Relaxed surfaces of Pt2Ge3 (Pnma)

Miller indices refer to the conventional cell with roughly a = 16.4 Å, b = 3.5 Å, c = 6.2 Å. A slab's termination, or an adsorbate's site, needn't be the most stable one. Unless it was free, the lattice is the bulk crystal's, which may come from another functional.

A (410) slab with CO added as an adsorbate (CGe48OPt32), relaxed in r2SCAN with the first 40 atoms held:
82
Lattice="6.2123 0 0 0 21.4486 0 0 0 23.7463" pbc="T T F"
Ge 2.646 5.715 6.236
Ge 0.461 16.439 6.236
Pt 1.825 3.451 6.414
Ge 4.068 8.856 6.449
Pt 1.281 14.175 6.414
Ge 5.251 19.581 6.449
Ge 0.377 1.41 6.499
Ge 5.722 4.252 6.49
Ge 2.729 12.134 6.499
Ge 3.596 14.976 6.49
Pt 4.893 6.596 6.642
Pt 4.425 17.321 6.642
Ge 0.993 7.483 6.972
Pt 1.89 9.816 6.99
Ge 2.113 18.208 6.972
Pt 1.216 20.541 6.99
Ge 5.725 10.674 7.247
Ge 3.593 21.399 7.247
Pt 4.402 2.279 7.388
Pt 4.917 13.003 7.388
Pt 1.889 1.508 8.706
Ge 2.631 3.879 8.666
Pt 1.217 12.232 8.706
Ge 0.475 14.603 8.666
Ge 4.137 7.002 8.948
Ge 5.181 17.726 8.948
Pt 4.974 4.694 9.021
Pt 4.344 15.418 9.021
Ge 2.61 10.186 9.305
Ge 0.496 20.91 9.305
Pt 1.819 7.795 9.384
Pt 1.287 18.519 9.384
Ge 5.862 2.362 9.452
Ge 3.456 13.087 9.452
Pt 4.374 0.218 9.678
Pt 4.944 10.942 9.678
Ge 1.037 5.456 9.808
Ge 2.069 16.181 9.808
Ge 5.689 8.576 10.095
Ge 3.63 19.3 10.095
Ge 2.58 1.396 11.147
Ge 0.518 12.107 11.144
Ge 4.139 4.51 11.435
Ge 5.194 15.235 11.436
Pt 1.256 9.746 11.575
Pt 1.85 20.476 11.565
Ge 2.75 7.602 11.799
Ge 0.373 18.317 11.796
Pt 4.921 2.175 11.862
Ge 3.591 10.504 11.941
Pt 4.392 12.889 11.86
Ge 5.719 21.235 11.93
Pt 1.864 5.271 12.224
Pt 1.271 15.984 12.227
Ge 1.025 2.964 12.307
Ge 2.072 13.666 12.293
Pt 4.989 8.462 12.54
Ge 5.732 6.089 12.582
Pt 4.335 19.174 12.554
Ge 3.64 16.801 12.672
Pt 1.285 7.684 13.861
Pt 1.83 18.4 13.859
Ge 0.469 10.007 14.007
Ge 2.617 20.749 13.995
Pt 4.984 0.165 14.251
Ge 4.093 2.49 14.278
Pt 4.291 10.876 14.261
Ge 5.191 13.205 14.279
Pt 1.78 3.371 14.61
Pt 1.275 14.085 14.583
Ge 5.874 19.306 14.636
Ge 0.455 16.421 14.702
Ge 0.956 1.109 14.788
Ge 2.606 5.715 14.761
Pt 4.92 6.516 14.832
Ge 3.47 8.555 14.758
Ge 2.109 11.835 14.812
Ge 3.499 14.984 14.933
Ge 5.743 4.255 15.014
Pt 4.303 17.33 15.068
C 3.933 17.849 16.86
O 3.695 18.117 17.946

A (410) slab with CO added as an adsorbate (CGe48OPt32), relaxed in r2SCAN with the first 40 atoms held:
82
Lattice="6.2123 0 0 0 21.4486 0 0 0 23.7463" pbc="T T F"
Ge 2.646 5.715 6.236
Ge 0.461 16.439 6.236
Pt 1.825 3.451 6.414
Ge 4.068 8.856 6.449
Pt 1.281 14.175 6.414
Ge 5.251 19.581 6.449
Ge 0.377 1.41 6.499
Ge 5.722 4.252 6.49
Ge 2.729 12.134 6.499
Ge 3.596 14.976 6.49
Pt 4.893 6.596 6.642
Pt 4.425 17.321 6.642
Ge 0.993 7.483 6.972
Pt 1.89 9.816 6.99
Ge 2.113 18.208 6.972
Pt 1.216 20.541 6.99
Ge 5.725 10.674 7.247
Ge 3.593 21.399 7.247
Pt 4.402 2.279 7.388
Pt 4.917 13.003 7.388
Pt 1.889 1.508 8.706
Ge 2.631 3.879 8.666
Pt 1.217 12.232 8.706
Ge 0.475 14.603 8.666
Ge 4.137 7.002 8.948
Ge 5.181 17.726 8.948
Pt 4.974 4.694 9.021
Pt 4.344 15.418 9.021
Ge 2.61 10.186 9.305
Ge 0.496 20.91 9.305
Pt 1.819 7.795 9.384
Pt 1.287 18.519 9.384
Ge 5.862 2.362 9.452
Ge 3.456 13.087 9.452
Pt 4.374 0.218 9.678
Pt 4.944 10.942 9.678
Ge 1.037 5.456 9.808
Ge 2.069 16.181 9.808
Ge 5.689 8.576 10.095
Ge 3.63 19.3 10.095
Ge 2.583 1.41 11.148
Ge 0.527 12.131 11.147
Ge 4.137 4.508 11.437
Ge 5.199 15.233 11.424
Pt 1.849 20.474 11.547
Pt 1.251 9.759 11.575
Ge 2.744 7.606 11.798
Pt 4.919 2.17 11.871
Ge 3.591 10.51 11.941
Pt 4.394 12.9 11.87
Ge 0.369 18.347 11.856
Ge 5.724 21.237 11.938
Pt 1.862 5.268 12.222
Ge 1.021 2.961 12.317
Ge 2.08 13.693 12.307
Pt 1.253 16.021 12.251
Pt 4.984 8.459 12.536
Pt 4.311 19.189 12.536
Ge 5.729 6.086 12.58
Ge 3.611 16.813 12.553
Pt 1.275 7.679 13.856
Ge 2.576 20.812 13.93
Ge 0.465 10 14.014
Pt 1.812 18.41 14.029
Pt 4.958 0.153 14.24
Ge 4.074 2.483 14.283
Pt 4.3 10.852 14.266
Ge 5.189 13.174 14.299
Pt 1.766 3.373 14.619
Pt 1.278 14.061 14.6
Ge 0.3 16.326 14.667
Ge 5.767 19.268 14.749
Ge 0.915 1.12 14.815
Ge 2.595 5.714 14.766
Pt 4.91 6.51 14.828
Ge 3.459 8.54 14.757
Ge 2.108 11.803 14.771
Pt 4.283 17.237 14.909
Ge 5.726 4.249 15.013
Ge 3.524 14.924 15.03
C 2.732 18.136 15.928
O 2.41 18.393 17.015
